Relaxed structures: Imm2 SrSi6N8(010) on P63/mmc MoTe2(0001)

2 cells of SrSi6N8(010) on 7 of MoTe2(0001), with [10-1] along [5-4-10]; the film is strained by +3.3% and −2.4% in the plane and −0.4% along its normal. The learned potential PET-MAD placed the film on the substrate, for up to three pairs of terminations. DFT then relaxed up to 6 Å on each side of the interface, with the rest of the substrate held and the rest of the film rigid, and the same atoms of each slab alone.

The interface (28 Mo, 64 N, 48 Si, 8 Sr and 56 Te atoms), relaxed in r2SCAN+rVV10:
204
Lattice="-1.7729 9.2123 0 -7.0916 -6.1415 0 0 0 60.48" pbc="T T F"
Te -7.097 -2.047 7.705
Te -3.551 -2.047 7.705
Te -5.324 1.024 7.705
Te -1.778 1.024 7.705
Te -7.097 4.094 7.705
Te -3.551 4.094 7.705
Te -1.778 7.165 7.705
Mo -7.099 -4.094 9.494
Mo -5.326 -1.023 9.494
Mo -1.78 -1.023 9.494
Mo -7.099 2.048 9.494
Mo -3.553 2.048 9.494
Mo -5.326 5.119 9.494
Mo -1.78 5.119 9.494
Te -7.098 -2.047 11.288
Te -3.552 -2.047 11.288
Te -5.325 1.023 11.288
Te -1.779 1.023 11.288
Te -7.098 4.094 11.288
Te -3.552 4.094 11.288
Te -1.779 7.165 11.288
Te -7.092 -4.094 14.766
Te -5.319 -1.024 14.766
Te -1.773 -1.024 14.766
Te -7.092 2.047 14.766
Te -3.546 2.047 14.766
Te -5.319 5.118 14.766
Te -1.773 5.118 14.766
Mo -7.092 -2.047 16.561
Mo -3.546 -2.047 16.561
Mo -5.319 1.024 16.561
Mo -1.773 1.024 16.561
Mo -7.092 4.094 16.561
Mo -3.546 4.094 16.561
Mo -1.773 7.165 16.561
Te -7.092 -4.094 18.357
Te -5.319 -1.024 18.357
Te -1.773 -1.024 18.357
Te -7.092 2.047 18.357
Te -3.546 2.047 18.357
Te -5.319 5.118 18.357
Te -1.773 5.118 18.357
Te -7.092 -2.047 21.886
Te -3.546 -2.047 21.886
Te -5.319 1.024 21.886
Te -1.773 1.024 21.886
Te -7.092 4.094 21.886
Te -3.546 4.094 21.886
Te -1.773 7.165 21.886
Mo -7.092 -4.094 23.681
Mo -5.319 -1.024 23.681
Mo -1.773 -1.024 23.681
Mo -7.092 2.047 23.681
Mo -3.546 2.047 23.681
Mo -5.319 5.118 23.681
Mo -1.773 5.118 23.681
Te -7.092 -2.047 25.476
Te -3.546 -2.047 25.476
Te -5.319 1.024 25.476
Te -1.773 1.024 25.476
Te -7.092 4.094 25.476
Te -3.546 4.094 25.476
Te -1.773 7.165 25.476
Te -5.332 -1.046 28.945
Te -3.538 2.029 28.945
Te -7.094 2.054 28.929
Te -5.326 5.119 28.947
Te -1.772 5.095 28.93
Te -7.1 -4.107 28.962
Te -1.784 -1.031 28.956
Mo -7.107 -2.059 30.749
Mo -5.333 1.007 30.716
Mo -7.09 4.096 30.747
Mo -3.55 4.091 30.726
Mo -1.765 7.137 30.715
Mo -3.563 -2.056 30.751
Mo -1.77 1.009 30.765
Te -1.753 -1.075 32.511
Te -5.345 -1.019 32.547
Te -7.096 2.041 32.491
Te -3.575 2.041 32.497
Te -5.308 5.115 32.546
Te -1.789 5.106 32.536
Te -7.087 -4.095 32.56
N -3.38 -0.626 35.483
N -7.807 0.858 35.514
N -2.36 2.245 35.516
N -6.818 3.755 35.476
N -0.613 0.006 35.655
N -5.052 1.55 35.658
Si -0.892 1.671 35.944
Si -1.89 -1.089 35.959
Si -6.302 0.425 35.98
Si -3.443 1.006 36.023
Si -7.884 2.509 36.015
Si -5.378 3.194 35.992
Sr -1.99 4.783 37.04
Sr -4.641 -2.885 37.072
N -7.146 -3.786 37.206
N -6.06 -0.64 37.225
N -4.519 3.9 37.218
N -3.433 7.048 37.201
Si -3.402 0.981 38.397
Si -7.835 2.511 38.395
Si -1.699 -1.362 38.711
Si -6.127 0.173 38.724
Si -0.611 1.762 38.707
Si -5.049 3.295 38.726
N -0.545 -0.013 38.911
N -4.975 1.523 38.925
N -3.223 -0.629 39.067
N -7.655 0.903 39.066
N -2.263 2.135 39.059
N -6.701 3.664 39.069
N -6.767 -3.701 40.001
N -5.812 -0.939 40.012
N -4.107 3.975 40.009
N -3.154 6.735 39.999
N -4.074 -3.088 40.129
N -1.415 4.59 40.132
Si -5.229 -4.415 40.352
Si -4.16 -1.331 40.352
Si -2.565 3.261 40.35
Si -1.503 6.345 40.351
Si -6.946 -2.094 40.651
Si -4.287 5.583 40.651
N -3.63 -0.778 41.84
Sr -1.147 0.188 41.838
N -8.063 0.758 41.84
Sr -5.579 1.723 41.838
N -2.482 2.498 41.84
N -6.914 4.033 41.84
Si -6.95 -2.093 43.03
Si -4.291 5.584 43.03
Si -5.236 -4.418 43.327
Si -4.167 -1.326 43.328
Si -2.576 3.259 43.327
Si -1.508 6.351 43.328
N -4.08 -3.086 43.556
N -1.421 4.591 43.556
N -6.773 -3.702 43.675
N -5.818 -0.937 43.676
N -4.113 3.975 43.675
N -3.158 6.74 43.676
N -3.228 -0.632 44.622
N -7.66 0.903 44.622
N -2.27 2.134 44.622
N -6.703 3.669 44.622
N -0.53 -0.015 44.742
N -4.962 1.52 44.742
Si -1.689 -1.345 44.971
Si -6.121 0.19 44.971
Si -0.62 1.745 44.969
Si -5.053 3.28 44.969
Si -3.401 0.977 45.269
Si -7.833 2.512 45.269
N -7.176 -3.848 46.458
Sr -4.693 -2.883 46.456
N -6.028 -0.573 46.457
N -4.517 3.829 46.458
Sr -2.034 4.794 46.456
N -3.368 7.104 46.457
Si -3.404 0.978 47.648
Si -7.837 2.514 47.648
Si -1.684 -1.343 47.939
Si -6.117 0.192 47.939
Si -0.618 1.738 47.94
Si -5.05 3.273 47.94
N -0.531 -0.017 48.178
N -4.963 1.518 48.178
N -3.224 -0.63 48.288
N -7.656 0.906 48.288
N -2.268 2.129 48.291
N -6.7 3.664 48.291
N -6.777 -3.702 49.234
N -5.819 -0.936 49.233
N -4.117 3.975 49.234
N -3.159 6.741 49.233
N -4.085 -3.085 49.381
N -1.426 4.592 49.381
Si -5.244 -4.424 49.562
Si -4.167 -1.315 49.561
Si -2.584 3.253 49.562
Si -1.507 6.362 49.561
Si -6.943 -2.094 49.91
Si -4.284 5.583 49.91
N -3.619 -0.723 51.071
Sr -1.11 0.186 51.143
N -8.052 0.812 51.071
Sr -5.542 1.721 51.143
N -2.518 2.454 51.075
N -6.951 3.989 51.075
Si -5.424 -4.143 52.299
Si -6.987 -2.078 52.349
Si -4.48 -1.42 52.296
Si -2.765 3.534 52.299
Si -4.328 5.599 52.349
Si -1.82 6.257 52.296
N -4.156 -3.057 52.676
N -1.497 4.62 52.676
N -6.907 -3.73 52.837
N -5.901 -0.83 52.834
N -4.248 3.947 52.837
N -3.242 6.847 52.834

The strained slab of Imm2 SrSi6N8(010) alone (64 N, 48 Si and 8 Sr atoms), relaxed in r2SCAN+rVV10:
120
Lattice="-1.7729 9.2123 0 -7.0916 -6.1415 0 0 0 30.72" pbc="T T F"
N -3.357 -0.659 6.664
N -7.789 0.876 6.664
N -2.355 2.233 6.666
N -6.787 3.768 6.666
N -0.603 0.006 6.854
N -5.035 1.542 6.854
Si -1.876 -1.085 7.193
Si -6.308 0.45 7.194
Si -3.43 0.985 7.171
Si -0.927 1.651 7.194
Si -7.862 2.521 7.171
Si -5.36 3.186 7.194
Sr -4.637 -2.897 8.31
Sr -1.978 4.78 8.31
N -7.163 -3.786 8.426
N -6.072 -0.634 8.424
N -4.503 3.891 8.426
N -3.413 7.043 8.424
Si -3.389 0.971 9.585
Si -7.821 2.506 9.585
Si -1.687 -1.365 9.929
Si -6.12 0.17 9.929
Si -0.606 1.752 9.931
Si -5.038 3.288 9.931
N -0.53 -0.02 10.116
N -4.963 1.515 10.116
N -3.215 -0.635 10.273
N -7.647 0.9 10.273
N -2.258 2.125 10.273
N -6.691 3.661 10.273
N -6.758 -3.708 11.216
N -5.803 -0.947 11.215
N -4.099 3.969 11.216
N -3.144 6.73 11.215
N -4.065 -3.094 11.338
N -1.406 4.583 11.338
Si -5.219 -4.424 11.562
Si -4.151 -1.335 11.562
Si -2.56 3.253 11.562
Si -1.492 6.342 11.562
Si -6.937 -2.1 11.863
Si -4.278 5.577 11.863
Sr -1.138 0.182 13.05
Sr -5.57 1.718 13.05
N -3.621 -0.783 13.051
N -8.054 0.752 13.051
N -2.473 2.492 13.051
N -6.905 4.028 13.051
Si -6.941 -2.098 14.241
Si -4.282 5.579 14.241
Si -5.227 -4.423 14.538
Si -4.159 -1.331 14.539
Si -2.567 3.254 14.538
Si -1.499 6.346 14.539
N -4.071 -3.092 14.767
N -1.412 4.585 14.767
N -6.764 -3.707 14.886
N -5.809 -0.943 14.887
N -4.104 3.97 14.886
N -3.149 6.734 14.887
N -3.219 -0.638 15.833
N -7.651 0.897 15.833
N -2.261 2.128 15.833
N -6.694 3.663 15.833
N -0.521 -0.021 15.954
N -4.954 1.514 15.954
Si -1.68 -1.351 16.182
Si -6.112 0.184 16.182
Si -0.611 1.739 16.181
Si -5.044 3.275 16.181
Si -3.392 0.971 16.48
Si -7.824 2.506 16.48
N -7.167 -3.854 17.669
Sr -4.684 -2.889 17.667
N -6.019 -0.578 17.669
N -4.508 3.823 17.669
Sr -2.025 4.788 17.667
N -3.359 7.098 17.669
Si -3.395 0.972 18.859
Si -7.828 2.508 18.859
Si -1.675 -1.349 19.15
Si -6.108 0.187 19.15
Si -0.609 1.732 19.151
Si -5.041 3.268 19.151
N -0.522 -0.023 19.389
N -4.954 1.512 19.389
N -3.215 -0.635 19.499
N -7.647 0.9 19.499
N -2.259 2.123 19.503
N -6.692 3.659 19.503
N -6.768 -3.708 20.445
N -5.81 -0.942 20.445
N -4.108 3.969 20.445
N -3.15 6.735 20.445
N -4.076 -3.091 20.592
N -1.417 4.586 20.592
Si -5.235 -4.429 20.774
Si -4.158 -1.321 20.772
Si -2.575 3.248 20.774
Si -1.498 6.356 20.772
Si -6.934 -2.099 21.121
Si -4.275 5.578 21.121
N -3.61 -0.729 22.283
N -8.043 0.807 22.283
N -2.51 2.448 22.286
N -6.942 3.984 22.286
Sr -1.101 0.18 22.354
Sr -5.533 1.716 22.354
Si -5.415 -4.148 23.51
Si -4.471 -1.426 23.507
Si -2.756 3.529 23.51
Si -1.812 6.251 23.507
Si -6.978 -2.084 23.56
Si -4.319 5.593 23.56
N -4.147 -3.063 23.887
N -1.488 4.614 23.887
N -6.899 -3.736 24.048
N -5.892 -0.836 24.045
N -4.239 3.941 24.048
N -3.233 6.841 24.045
